Relaxed structures: Bi(0001) on ZrC(110) (rock salt structure)

The metal film is strained to fit the substrate, and the learned potential PET-MAD placed it. DFT then relaxed the substrate's upper half and the film's two nearest planes, with the rest of the film rigid.

The substrate's slab alone (35 C and 35 Zr atoms), relaxed in r2SCAN+rVV10:
70
Lattice="0 4.703 0 -23.2786 0 0 0 0 29.3878" pbc="T T F"
C -21.617 0 5.5
C -18.291 0 5.5
C -14.966 0 5.5
C -11.64 0 5.5
C -8.315 0 5.5
C -4.989 0 5.5
C -1.664 0 5.5
Zr -21.613 2.353 5.546
Zr -18.288 2.353 5.546
Zr -14.962 2.353 5.546
Zr -11.637 2.353 5.546
Zr -8.311 2.353 5.546
Zr -4.986 2.353 5.546
Zr -1.66 2.353 5.546
C -19.952 2.353 7.003
C -16.626 2.353 7.003
C -13.301 2.353 7.003
C -9.975 2.353 7.003
C -6.65 2.353 7.003
C -3.324 2.353 7.003
C 0.001 2.353 7.003
Zr -19.952 0.001 7.051
Zr -16.627 0.001 7.051
Zr -13.301 0.001 7.051
Zr -9.975 0.001 7.051
Zr -6.65 0.001 7.051
Zr -3.324 0.001 7.051
Zr 0.001 0.001 7.051
C -21.616 0 8.739
C -18.29 0 8.739
C -14.965 0 8.739
C -11.639 0 8.739
C -8.314 0 8.739
C -4.988 0 8.739
C -1.663 0 8.739
Zr -21.616 2.352 8.739
Zr -18.29 2.352 8.739
Zr -14.965 2.352 8.739
Zr -11.639 2.352 8.739
Zr -8.314 2.352 8.739
Zr -4.988 2.352 8.739
Zr -1.663 2.352 8.739
Zr -16.626 0.005 10.431
Zr -9.976 0.001 10.431
Zr -6.65 0 10.431
Zr -3.326 0 10.431
Zr -0.001 0.003 10.431
Zr -19.953 4.696 10.431
Zr -13.3 4.702 10.43
C -19.952 2.343 10.473
C -13.301 2.35 10.47
C -16.628 2.357 10.472
C -9.976 2.352 10.468
C -6.651 2.351 10.468
C -3.326 2.351 10.469
C 0.001 2.356 10.47
Zr -14.961 2.345 11.932
Zr -8.312 2.347 11.932
Zr -1.664 2.342 11.932
Zr -21.618 2.361 11.932
Zr -18.289 2.356 11.932
Zr -11.636 2.352 11.932
Zr -4.989 2.354 11.931
C -14.96 0.097 11.974
C -8.317 0.126 11.978
C -1.669 0.129 11.973
C -21.619 4.622 11.974
C -11.634 4.593 11.974
C -4.999 4.579 11.973
C -18.289 4.673 11.974

The strained film alone (36 Bi atoms), relaxed in r2SCAN+rVV10:
36
Lattice="0 4.703 0 -23.2786 0 0 0 0 29.3878" pbc="T T F"
Bi -8.597 4.643 13.407
Bi -11.963 4.626 13.542
Bi -5.377 4.589 13.714
Bi -2.001 2.25 14.038
Bi -21.458 4.568 14.046
Bi -15.58 2.114 14.916
Bi -17.502 4.456 14.994
Bi -9.002 2.291 15.333
Bi -4.647 2.237 15.53
Bi -12.146 2.27 15.491
Bi -20.329 2.22 15.642
Bi -0.779 4.604 15.624
Bi -22.631 2.243 18.028
Bi -14.871 2.243 18.028
Bi -7.112 2.243 18.028
Bi -18.751 4.595 18.028
Bi -10.991 4.595 18.028
Bi -3.232 4.595 18.028
Bi -17.458 2.243 19.641
Bi -9.698 2.243 19.641
Bi -1.938 2.243 19.641
Bi -21.337 4.595 19.641
Bi -13.578 4.595 19.641
Bi -5.818 4.595 19.641
Bi -20.044 2.243 22.039
Bi -12.285 2.243 22.039
Bi -4.525 2.243 22.039
Bi -16.164 4.595 22.039
Bi -8.405 4.595 22.039
Bi -0.645 4.595 22.039
Bi -22.631 2.243 23.652
Bi -14.871 2.243 23.652
Bi -7.112 2.243 23.652
Bi -18.751 4.595 23.652
Bi -10.991 4.595 23.652
Bi -3.232 4.595 23.652

The substrate's slab alone (35 C and 35 Zr atoms), relaxed in r2SCAN+rVV10:
70
Lattice="0 4.703 0 -23.2786 0 0 0 0 29.3878" pbc="T T F"
C -21.617 0 5.5
C -18.291 0 5.5
C -14.966 0 5.5
C -11.64 0 5.5
C -8.315 0 5.5
C -4.989 0 5.5
C -1.664 0 5.5
Zr -21.613 2.353 5.546
Zr -18.288 2.353 5.546
Zr -14.962 2.353 5.546
Zr -11.637 2.353 5.546
Zr -8.311 2.353 5.546
Zr -4.986 2.353 5.546
Zr -1.66 2.353 5.546
C -19.952 2.353 7.003
C -16.626 2.353 7.003
C -13.301 2.353 7.003
C -9.975 2.353 7.003
C -6.65 2.353 7.003
C -3.324 2.353 7.003
C 0.001 2.353 7.003
Zr -19.952 0.001 7.051
Zr -16.627 0.001 7.051
Zr -13.301 0.001 7.051
Zr -9.975 0.001 7.051
Zr -6.65 0.001 7.051
Zr -3.324 0.001 7.051
Zr 0.001 0.001 7.051
C -21.616 0 8.739
C -18.29 0 8.739
C -14.965 0 8.739
C -11.639 0 8.739
C -8.314 0 8.739
C -4.988 0 8.739
C -1.663 0 8.739
Zr -21.616 2.352 8.739
Zr -18.29 2.352 8.739
Zr -14.965 2.352 8.739
Zr -11.639 2.352 8.739
Zr -8.314 2.352 8.739
Zr -4.988 2.352 8.739
Zr -1.663 2.352 8.739
Zr -19.952 0.001 10.425
Zr -16.627 0.001 10.425
Zr -13.301 0.001 10.425
Zr -9.976 0.001 10.425
Zr -6.65 0.001 10.425
Zr -3.325 0.001 10.425
Zr 0.001 0.001 10.425
C -19.951 2.353 10.473
C -16.626 2.353 10.473
C -13.3 2.353 10.473
C -9.975 2.353 10.473
C -6.649 2.353 10.473
C -3.324 2.353 10.473
C 0.002 2.353 10.473
Zr -21.613 2.352 11.93
Zr -18.288 2.352 11.93
Zr -14.962 2.352 11.93
Zr -11.636 2.352 11.93
Zr -8.311 2.352 11.93
Zr -4.985 2.352 11.93
Zr -1.66 2.352 11.93
C -21.617 0.001 11.975
C -18.291 0.001 11.975
C -14.966 0.001 11.975
C -11.64 0.001 11.975
C -8.315 0.001 11.975
C -4.989 0.001 11.975
C -1.664 0.001 11.975

The strained film alone (36 Bi atoms), relaxed in r2SCAN+rVV10:
36
Lattice="0 4.703 0 -23.2786 0 0 0 0 29.3878" pbc="T T F"
Bi -18.19 1.079 14.005
Bi -10.43 1.079 14.005
Bi -2.671 1.079 14.005
Bi -22.07 3.431 14.005
Bi -14.31 3.431 14.005
Bi -6.551 3.431 14.005
Bi -20.813 1.079 15.582
Bi -13.053 1.08 15.582
Bi -5.294 1.079 15.582
Bi -16.933 3.431 15.582
Bi -9.174 3.431 15.582
Bi -1.414 3.431 15.582
Bi -15.728 1.08 18.018
Bi -7.969 1.08 18.018
Bi -0.209 1.08 18.018
Bi -19.608 3.432 18.018
Bi -11.849 3.432 18.018
Bi -4.089 3.432 18.018
Bi -18.315 1.08 19.63
Bi -10.555 1.08 19.63
Bi -2.796 1.08 19.63
Bi -22.195 3.432 19.63
Bi -14.435 3.432 19.63
Bi -6.676 3.432 19.63
Bi -20.901 1.08 22.029
Bi -13.142 1.08 22.029
Bi -5.382 1.08 22.029
Bi -17.022 3.432 22.029
Bi -9.262 3.432 22.029
Bi -1.502 3.432 22.029
Bi -15.728 1.08 23.642
Bi -7.969 1.08 23.642
Bi -0.209 1.08 23.642
Bi -19.608 3.432 23.642
Bi -11.849 3.432 23.642
Bi -4.089 3.432 23.642
